Relaxed crystal structures

MgAu (I41/amd), relaxed in r2SCAN:
{"group": "I4_1/amd", "origin": 1, "cell": {"a": 3.972, "c": 8.802}, "sites": [["Mg", "4a", 0, 0, 0], ["Au", "4b", 0, 0, 0.5]]}

MgAu (Pnma), relaxed in r2SCAN:
{"group": "Pnma", "cell": {"a": 5.213, "b": 4.767, "c": 5.649}, "sites": [["Mg", "4c", 0.1208, 0.25, 0.6198], ["Au", "4c", 0.1034, 0.25, 0.1234]]}

MgAu (P42/mmc), relaxed in r2SCAN:
{"group": "P4_2/mmc", "cell": {"a": 3.981, "c": 8.805}, "sites": [["Mg", "2c", 0, 0.5, 0], ["Mg", "2f", 0.5, 0.5, 0.25], ["Au", "2d", 0, 0.5, 0.5], ["Au", "2e", 0, 0, 0.25]]}

MgAu (I41/amd), relaxed in r2SCAN:
{"group": "I4_1/amd", "origin": 1, "cell": {"a": 3.984, "c": 26.461}, "sites": [["Mg", "4b", 0, 0, 0.5], ["Mg", "8e", 0, 0, 0.3336], ["Au", "4a", 0, 0, 0], ["Au", "8e", 0, 0, 0.1669]]}
